Relaxed structures from a DFT study of these cases:
- cleavage on the (10-10) plane of SiC (P63mc); 4H polytype
- the (10-10) surface of SiC (P63mc); 4H polytype, cut between atomic planes 0.89 Å apart, with Si and C outermost on both sides

They can include metastable forms, forms that only their symmetry keeps from distorting, and reference structures, such as a clean host or a free molecule. Many lattices were held, and may come from another functional. Learned potentials proposed many of the starting structures, and made any amorphous part.

A slab (24 C and 24 Si atoms), relaxed in r2SCAN with the first 14 atoms held:
48
Lattice="3.0765 0 0 0 10.0734 0 0 0 28.5" pbc="T T F"
C 0 0.625 12.467
Si 0 2.519 12.467
Si 1.538 0.001 13.355
C 1.538 3.15 13.355
Si 1.538 5.038 13.355
C 1.538 8.187 13.355
C 0 5.662 14.243
Si 0 7.556 14.243
C 1.538 0.625 15.131
Si 1.538 2.519 15.131
Si 0 0.001 16.019
C 0 3.15 16.019
Si 0 5.038 16.019
C 0 8.187 16.019
C 1.538 6.961 7.002
C 0 0.727 7.207
Si 0 2.467 7.282
C 1.538 3.354 7.827
Si 1.538 10.051 7.854
Si 1.538 5.29 8.046
C 1.538 8.047 7.962
C 0 5.686 9.008
Si 0 7.554 8.982
C 1.538 0.601 9.736
Si 1.538 2.513 9.745
Si 0 0.025 10.662
C 0 3.141 10.65
Si 0 5.028 10.725
C 0 8.215 10.719
C 1.538 5.66 11.597
Si 1.538 7.564 11.591
C 1.538 5.66 16.9
Si 1.538 7.549 16.907
C 0 0.639 17.805
Si 0 2.543 17.817
Si 1.538 -0.001 18.655
C 1.538 3.138 18.7
Si 1.538 5.024 18.681
C 1.538 8.198 18.682
C 0 5.691 19.536
Si 0 7.556 19.575
C 1.538 0.629 20.527
Si 1.538 2.605 20.58
Si 0 9.865 21.079
C 0 3.237 21.307
Si 0 5.036 21.319
C 0 8.094 21.422
Si 1.538 7.322 22.448

A slab (24 C and 24 Si atoms), relaxed in r2SCAN with the first 10 atoms held:
48
Lattice="3.0765 0 0 0 10.0734 0 0 0 27.6" pbc="T T F"
C 0 5.662 12.467
Si 0 7.556 12.467
C 1.538 0.625 13.355
Si 1.538 2.519 13.355
Si 0 0.001 14.243
C 0 3.15 14.243
Si 0 5.038 14.243
C 0 8.187 14.243
C 1.538 5.662 15.131
Si 1.538 7.556 15.131
Si 1.538 0.012 6.265
C 1.538 3.144 6.278
C 1.538 8.297 6.406
Si 1.538 4.88 6.521
C 0 5.714 7.083
Si 0 7.617 7.063
Si 1.538 2.529 8.002
C 1.538 0.656 8.06
C 0 3.157 8.929
Si 0 5.026 8.939
C 0 8.187 8.918
Si 0 10.068 8.908
C 1.538 5.672 9.793
Si 1.538 7.569 9.794
C 0 0.624 10.694
Si 0 2.518 10.694
Si 1.538 0 11.579
C 1.538 3.151 11.582
Si 1.538 5.035 11.583
C 1.538 8.186 11.58
C 0 0.625 16.02
Si 0 2.519 16.022
Si 1.538 0.011 16.919
C 1.538 3.151 16.907
Si 1.538 5.041 16.913
C 1.538 8.193 16.915
C 0 5.654 17.785
Si 0 7.533 17.778
C 1.538 0.641 18.692
Si 1.538 2.528 18.684
Si 0 0.049 19.631
C 0 3.192 19.564
Si 0 5.071 19.634
C 0 8.243 19.602
Si 1.538 7.449 20.23
C 1.538 5.727 20.351
Si 0 2.366 21.247
C 0 0.612 21.404

A slab (24 C and 24 Si atoms), relaxed in r2SCAN with the first 10 atoms held:
48
Lattice="3.0765 0 0 0 10.0734 0 0 0 27.6" pbc="T T F"
C 0 5.662 12.467
Si 0 7.556 12.467
C 1.538 0.625 13.355
Si 1.538 2.519 13.355
Si 0 0.001 14.243
C 0 3.15 14.243
Si 0 5.038 14.243
C 0 8.187 14.243
C 1.538 5.662 15.131
Si 1.538 7.556 15.131
C 1.175 8.357 6.291
Si 0.828 0.041 6.36
C 2.268 1.07 6.641
Si 1.36 4.78 6.585
Si 2.76 7.67 7.023
C 2.878 5.734 7.082
Si 1.68 2.531 7.876
C 1.61 0.672 8.189
C 0.082 3.182 8.828
Si 3.025 5.063 8.926
C 2.979 8.167 8.925
Si 0.022 10.026 8.996
C 1.49 5.674 9.803
Si 1.463 7.567 9.8
Si 0.042 2.519 10.639
C 0.045 0.627 10.726
C 1.568 3.149 11.55
Si 1.534 5.034 11.579
C 1.527 8.186 11.591
Si 1.567 10.071 11.598
C 0.003 0.619 16.014
Si 0.003 2.52 16.007
C 1.541 3.162 16.872
Si 1.539 5.047 16.923
C 1.539 8.178 16.941
Si 1.541 10.07 16.897
C 0.001 5.628 17.836
Si 0.001 7.529 17.829
C 1.541 0.658 18.637
Si 1.541 2.553 18.629
Si 0.003 0.149 19.583
C 0.002 3.065 19.593
Si 0.002 4.999 19.708
C 0.002 8.308 19.705
Si 1.54 7.458 20.289
C 1.54 5.726 20.374
C 0.003 2.055 20.769
Si 1.541 1.321 21.592

A slab (24 C and 24 Si atoms), relaxed in r2SCAN with the first 12 atoms held:
48
Lattice="3.0765 0 0 0 10.0734 0 0 0 27.6" pbc="T T F"
Si 1.538 0.001 12.467
C 1.538 3.15 12.467
Si 1.538 5.038 12.467
C 1.538 8.187 12.467
C 0 5.662 13.355
Si 0 7.556 13.355
C 1.538 0.625 14.243
Si 1.538 2.519 14.243
Si 0 0.001 15.131
C 0 3.15 15.131
Si 0 5.038 15.131
C 0 8.187 15.131
C 0 0.702 6.375
Si 0 2.418 6.432
C 1.538 3.28 7.001
Si 1.538 10.003 7.009
C 1.538 8.164 7.186
Si 1.538 5.121 7.283
Si 0 7.611 7.97
C 0 5.706 8.054
C 1.538 0.614 8.894
Si 1.538 2.48 8.913
C 0 3.156 9.773
Si 0 5.037 9.84
C 0 8.183 9.811
Si 0 10.067 9.782
C 1.538 5.667 10.694
Si 1.538 7.579 10.68
C 0 0.624 11.578
Si 0 2.505 11.58
C 1.538 5.661 16.019
Si 1.538 7.541 16.017
C 0 0.631 16.903
Si 0 2.542 16.917
Si 1.538 0.001 17.758
C 1.538 3.146 17.786
Si 1.538 5.031 17.816
C 1.538 8.192 17.825
C 0 5.65 18.703
Si 0 7.517 18.684
C 1.538 0.669 19.543
Si 1.538 2.575 19.627
Si 0 0.084 20.314
C 0 3.127 20.412
Si 0 4.966 20.588
C 0 8.317 20.596
C 1.538 5.739 21.222
Si 1.538 7.454 21.165
